Relaxed structures from a DFT study of interstitial C at the Σ3 (111)[1-10] symmetric tilt grain boundary in fluorite NiSi2

They can include metastable forms and reference structures, such as a clean host or a free molecule. Learned potentials proposed many of the starting structures, and made any amorphous part.

A slab (CNi70Si140), relaxed in r2SCAN with the first 14 atoms held:
211
Lattice="9.5214 -3.2983 0 7.6171 6.5966 0 0 0 43.03" pbc="T T F"
Si 1.901 0.006 20.323
Si 5.709 0.006 20.323
Si 9.518 0.006 20.323
Si 13.326 0.006 20.323
Si 7.613 3.304 20.323
Si 11.422 3.304 20.323
Si 15.231 3.304 20.323
Si 1.901 0.006 22.709
Si 5.709 0.006 22.709
Si 9.518 0.006 22.709
Si 13.326 0.006 22.709
Si 7.613 3.304 22.709
Si 11.422 3.304 22.709
Si 15.231 3.304 22.709
Si 1.921 0.017 6.49
Si 5.729 0.017 6.49
Si 9.538 0.017 6.49
Si 13.346 0.017 6.49
Si 7.633 3.316 6.49
Si 11.442 3.316 6.49
Si 15.251 3.316 6.49
Ni 9.536 -2.18 7.197
Ni 3.824 1.118 7.197
Ni 7.632 1.118 7.197
Ni 11.441 1.118 7.197
Ni 5.728 4.416 7.197
Ni 9.536 4.416 7.197
Ni 13.345 4.416 7.197
Si 3.824 -1.08 7.888
Si 7.632 -1.08 7.888
Si 11.441 -1.08 7.889
Si 5.728 2.218 7.889
Si 9.537 2.218 7.889
Si 13.345 2.218 7.889
Si 7.633 5.516 7.889
Si 9.534 -2.184 9.478
Si 3.821 1.114 9.477
Si 7.63 1.114 9.478
Si 11.438 1.114 9.478
Si 5.726 4.412 9.478
Si 9.534 4.412 9.477
Si 13.343 4.412 9.477
Ni 3.821 -1.085 10.259
Ni 7.63 -1.085 10.259
Ni 11.438 -1.085 10.259
Ni 5.725 2.213 10.259
Ni 9.534 2.213 10.259
Ni 13.342 2.213 10.259
Ni 7.63 5.511 10.259
Si 1.916 0.014 11.03
Si 5.724 0.014 11.03
Si 9.533 0.014 11.03
Si 13.341 0.014 11.03
Si 7.628 3.312 11.03
Si 11.437 3.312 11.03
Si 15.246 3.312 11.03
Si 3.814 -1.088 12.582
Si 7.623 -1.088 12.582
Si 11.431 -1.088 12.582
Si 5.718 2.21 12.582
Si 9.527 2.21 12.582
Si 13.336 2.21 12.582
Si 7.623 5.508 12.582
Ni 1.91 0.012 13.361
Ni 5.718 0.012 13.361
Ni 9.527 0.012 13.361
Ni 13.335 0.012 13.361
Ni 7.623 3.31 13.361
Ni 11.431 3.311 13.361
Ni 15.24 3.31 13.361
Si 9.526 -2.187 14.131
Si 3.813 1.111 14.131
Si 7.622 1.111 14.131
Si 11.43 1.112 14.131
Si 5.718 4.41 14.131
Si 9.526 4.41 14.131
Si 13.335 4.41 14.131
Si 1.903 0.008 15.705
Si 5.712 0.009 15.706
Si 9.52 0.009 15.705
Si 13.329 0.009 15.705
Si 7.616 3.307 15.706
Si 11.425 3.307 15.706
Si 15.233 3.307 15.706
Ni 9.52 -2.19 16.434
Ni 3.807 1.108 16.434
Ni 7.615 1.108 16.434
Ni 11.424 1.108 16.433
Ni 5.711 4.406 16.434
Ni 9.52 4.406 16.434
Ni 13.328 4.406 16.434
Si 3.807 -1.09 17.224
Si 7.616 -1.09 17.224
Si 11.424 -1.09 17.224
Si 5.711 2.208 17.224
Si 9.52 2.208 17.224
Si 13.328 2.208 17.224
Si 7.616 5.506 17.224
Si 9.519 -2.196 18.884
Si 3.805 1.103 18.884
Si 7.614 1.103 18.884
Si 11.422 1.103 18.884
Si 5.71 4.401 18.884
Si 9.518 4.401 18.884
Si 13.327 4.401 18.884
Ni 3.806 -1.095 19.449
Ni 7.614 -1.096 19.449
Ni 11.423 -1.095 19.449
Ni 5.71 2.203 19.449
Ni 9.518 2.203 19.45
Ni 13.327 2.203 19.449
Ni 7.614 5.501 19.449
Ni 3.806 -1.094 23.586
Ni 7.615 -1.097 23.584
Ni 11.425 -1.094 23.58
Ni 5.709 2.202 23.588
Ni 9.519 2.203 23.589
Ni 13.325 2.205 23.582
Ni 7.614 5.502 23.584
Si 9.521 -2.194 24.149
Si 7.614 1.102 24.149
Si 5.708 4.402 24.146
Si 13.327 4.402 24.149
Si 3.804 1.104 24.157
Si 11.424 1.103 24.155
Si 9.519 4.403 24.15
Si 3.806 -1.086 25.812
Si 7.617 -1.089 25.809
Si 11.425 -1.088 25.807
Si 5.708 2.206 25.814
Si 9.521 2.212 25.815
Si 13.321 2.212 25.808
Si 7.612 5.507 25.811
Ni 9.524 -2.188 26.597
Ni 3.8 1.109 26.614
Ni 7.617 1.106 26.602
Ni 11.425 1.106 26.608
Ni 5.699 4.408 26.593
Ni 9.519 4.414 26.605
Ni 13.327 4.411 26.601
Si 1.899 0.013 27.345
Si 5.709 0.012 27.33
Si 9.523 0.007 27.332
Si 13.326 0.008 27.341
Si 7.609 3.311 27.314
Si 11.422 3.308 27.323
Si 15.236 3.31 27.317
Si 9.53 -2.183 28.9
Si 3.802 1.109 28.917
Si 7.62 1.112 28.903
Si 11.432 1.106 28.91
Si 5.706 4.414 28.897
Si 9.522 4.416 28.909
Si 13.332 4.414 28.904
Ni 7.608 3.317 29.642
Ni 1.896 0.015 29.709
Ni 5.715 0.017 29.672
Ni 9.529 0.009 29.682
Ni 3.814 3.302 29.7
Ni 11.429 3.307 29.663
Ni 15.245 3.319 29.652
Si 7.619 -1.087 30.448
Si 9.51 2.218 30.424
Si 13.343 2.218 30.432
Si 3.813 -1.09 30.451
Si 11.429 -1.086 30.482
Si 5.729 2.209 30.469
Si 7.604 5.502 30.465
Si 5.715 0.012 32.008
Si 9.535 0.011 32.017
Si 3.829 3.305 32.037
Si 7.612 3.317 31.98
Si 11.432 3.312 31.992
Si 15.248 3.325 31.987
Si 1.897 0.023 32.054
Ni 9.505 2.229 32.72
Ni 13.363 2.232 32.731
Ni 3.813 -1.099 32.763
Ni 7.618 -1.079 32.759
Ni 11.439 -1.073 32.831
Ni 5.756 2.202 32.798
Ni 7.59 5.495 32.795
Si 11.432 1.157 33.478
Si 9.513 4.402 33.546
Si 9.513 -2.189 33.565
Si 3.839 1.107 33.563
Si 7.657 1.1 33.623
Si 5.696 4.395 33.625
Si 13.342 4.412 33.557
Si 3.802 -1.085 35.126
Si 7.619 -1.111 35.131
Si 9.507 2.231 35.094
Si 13.367 2.227 35.104
Si 5.793 2.166 35.175
Si 7.571 5.485 35.178
Si 11.445 -1.103 35.302
Ni 11.436 1.245 35.686
Ni 9.511 -2.21 35.827
Ni 3.867 1.092 35.831
Ni 9.487 4.409 35.815
Ni 13.334 4.417 35.831
Ni 7.725 1.059 35.941
Ni 5.656 4.362 35.935
Si 11.418 3.389 36.51
Si 1.922 -0.02 36.581
Si 5.756 0.003 36.583
Si 7.61 3.287 36.612
Si 15.233 3.308 36.598
Si 9.661 -0.065 36.79
Si 13.218 -0.053 36.787
C 11.438 0.065 37.21

A slab (CNi70Si140), relaxed in r2SCAN with the first 14 atoms held:
211
Lattice="9.5214 -3.2983 0 7.6171 6.5966 0 0 0 43.03" pbc="T T F"
Si 1.901 0.006 20.323
Si 5.709 0.006 20.323
Si 9.518 0.006 20.323
Si 13.326 0.006 20.323
Si 7.613 3.304 20.323
Si 11.422 3.304 20.323
Si 15.231 3.304 20.323
Si 1.901 0.006 22.709
Si 5.709 0.006 22.709
Si 9.518 0.006 22.709
Si 13.326 0.006 22.709
Si 7.613 3.304 22.709
Si 11.422 3.304 22.709
Si 15.231 3.304 22.709
Si 7.906 3.114 6.275
Si 11.544 3.22 6.356
Si 3.927 3.282 6.42
Si 9.626 -0.148 6.463
Si 2.019 -0.049 6.452
Si 5.797 -0.024 6.46
Ni 6.017 4.116 6.596
Si 15.263 3.114 6.71
Ni 9.72 4.308 7.123
Ni 9.616 -2.325 7.228
Ni 7.766 0.972 7.164
Ni 11.487 1.005 7.155
Ni 3.89 1.095 7.176
Ni 13.355 4.419 7.168
Si 7.798 5.336 7.744
Si 5.869 2.131 7.761
Si 9.619 2.13 7.849
Si 7.703 -1.188 7.89
Si 11.501 -1.165 7.89
Si 3.885 -1.094 7.883
C 14.724 1.798 7.985
Si 13.021 2.343 8.09
Si 3.844 1.116 9.448
Si 7.656 1.081 9.432
Si 9.603 4.368 9.412
Si 9.56 -2.231 9.477
Si 11.429 1.058 9.498
Si 13.343 4.429 9.495
Si 5.714 4.478 9.614
Ni 5.748 2.235 10.179
Ni 9.544 2.187 10.239
Ni 7.694 5.457 10.209
Ni 3.837 -1.074 10.265
Ni 7.652 -1.106 10.264
Ni 11.457 -1.109 10.272
Ni 13.239 2.262 10.429
Si 1.93 -0.003 11.014
Si 5.748 0.029 10.999
Si 9.546 -0.01 11.02
Si 3.828 3.314 11.019
Si 7.658 3.282 10.997
Si 15.262 3.29 11.021
Si 11.38 3.347 11.098
Si 5.726 2.217 12.535
Si 3.812 -1.083 12.586
Si 7.629 -1.09 12.578
Si 11.44 -1.097 12.581
Si 9.527 2.208 12.575
Si 7.639 5.494 12.551
Si 13.3 2.23 12.672
Ni 5.723 0.023 13.337
Ni 7.623 3.302 13.346
Ni 1.904 0.007 13.36
Ni 9.536 0.013 13.352
Ni 3.823 3.3 13.358
Ni 11.388 3.335 13.426
Ni 15.258 3.304 13.352
Si 9.531 -2.184 14.128
Si 3.814 1.106 14.124
Si 7.626 1.108 14.122
Si 11.433 1.113 14.133
Si 5.724 4.403 14.123
Si 13.336 4.415 14.121
Si 9.498 4.421 14.158
Si 1.902 0.006 15.707
Si 5.717 0.014 15.691
Si 9.523 0.009 15.701
Si 3.812 3.301 15.704
Si 7.615 3.308 15.699
Si 11.41 3.316 15.739
Si 15.243 3.306 15.7
Ni 9.523 -2.186 16.433
Ni 3.809 1.101 16.428
Ni 7.619 1.11 16.426
Ni 11.428 1.105 16.433
Ni 5.712 4.406 16.428
Ni 13.336 4.411 16.42
Ni 9.501 4.414 16.463
Si 3.81 -1.093 17.222
Si 7.618 -1.087 17.222
Si 11.429 -1.092 17.224
Si 5.712 2.206 17.219
Si 9.521 2.206 17.225
Si 13.331 2.211 17.218
Si 7.604 5.514 17.233
Si 9.519 -2.195 18.883
Si 3.806 1.103 18.881
Si 7.614 1.102 18.88
Si 11.423 1.102 18.884
Si 5.711 4.402 18.881
Si 9.515 4.403 18.897
Si 13.33 4.403 18.879
Ni 3.808 -1.096 19.447
Ni 7.615 -1.095 19.448
Ni 11.423 -1.096 19.449
Ni 5.711 2.203 19.445
Ni 9.518 2.201 19.45
Ni 13.327 2.204 19.443
Ni 7.611 5.504 19.459
Ni 3.806 -1.096 23.583
Ni 7.614 -1.095 23.583
Ni 11.423 -1.095 23.582
Ni 5.71 2.203 23.583
Ni 9.518 2.203 23.583
Ni 13.327 2.203 23.582
Ni 7.614 5.501 23.583
Si 9.518 -2.195 24.148
Si 3.805 1.103 24.148
Si 7.614 1.103 24.148
Si 11.422 1.103 24.148
Si 5.71 4.401 24.148
Si 9.518 4.401 24.148
Si 13.327 4.401 24.148
Si 3.807 -1.09 25.808
Si 7.616 -1.09 25.808
Si 11.424 -1.09 25.808
Si 5.711 2.208 25.808
Si 9.52 2.208 25.808
Si 13.328 2.208 25.808
Si 7.616 5.506 25.808
Ni 9.52 -2.19 26.598
Ni 3.807 1.108 26.598
Ni 7.615 1.108 26.598
Ni 11.424 1.108 26.598
Ni 5.711 4.406 26.598
Ni 9.52 4.406 26.598
Ni 13.328 4.406 26.598
Si 1.903 0.008 27.326
Si 5.712 0.008 27.326
Si 9.52 0.009 27.326
Si 13.329 0.008 27.326
Si 7.616 3.307 27.326
Si 11.425 3.307 27.326
Si 15.233 3.307 27.326
Si 9.526 -2.187 28.901
Si 3.814 1.111 28.901
Si 7.622 1.111 28.901
Si 11.431 1.111 28.901
Si 5.718 4.41 28.901
Si 9.527 4.41 28.901
Si 13.335 4.41 28.901
Ni 1.91 0.012 29.67
Ni 5.719 0.012 29.671
Ni 9.527 0.012 29.671
Ni 13.336 0.012 29.671
Ni 7.623 3.31 29.67
Ni 11.432 3.31 29.671
Ni 15.24 3.31 29.671
Si 3.815 -1.088 30.449
Si 7.623 -1.088 30.449
Si 11.432 -1.088 30.449
Si 5.719 2.21 30.449
Si 9.527 2.21 30.449
Si 13.336 2.21 30.449
Si 7.623 5.508 30.449
Si 1.916 0.014 32.002
Si 5.725 0.014 32.002
Si 9.533 0.014 32.002
Si 13.342 0.014 32.002
Si 7.629 3.312 32.002
Si 11.437 3.312 32.002
Si 15.246 3.312 32.002
Ni 3.822 -1.085 32.772
Ni 7.63 -1.085 32.772
Ni 11.439 -1.085 32.772
Ni 5.726 2.213 32.772
Ni 9.534 2.213 32.772
Ni 13.343 2.213 32.772
Ni 7.63 5.511 32.772
Si 9.535 -2.185 33.554
Si 3.822 1.114 33.554
Si 7.63 1.114 33.554
Si 11.439 1.114 33.554
Si 5.726 4.412 33.554
Si 9.535 4.412 33.554
Si 13.343 4.412 33.554
Si 3.824 -1.081 35.143
Si 7.633 -1.081 35.143
Si 11.441 -1.081 35.143
Si 5.729 2.217 35.143
Si 9.537 2.217 35.143
Si 13.346 2.218 35.143
Si 7.633 5.516 35.143
Ni 9.537 -2.181 35.834
Ni 3.824 1.117 35.834
Ni 7.633 1.117 35.834
Ni 11.441 1.117 35.834
Ni 5.728 4.416 35.834
Ni 9.537 4.416 35.834
Ni 13.345 4.416 35.834
Si 1.921 0.017 36.541
Si 5.73 0.017 36.541
Si 9.538 0.017 36.541
Si 13.347 0.017 36.541
Si 7.634 3.315 36.541
Si 11.443 3.315 36.541
Si 15.251 3.315 36.541
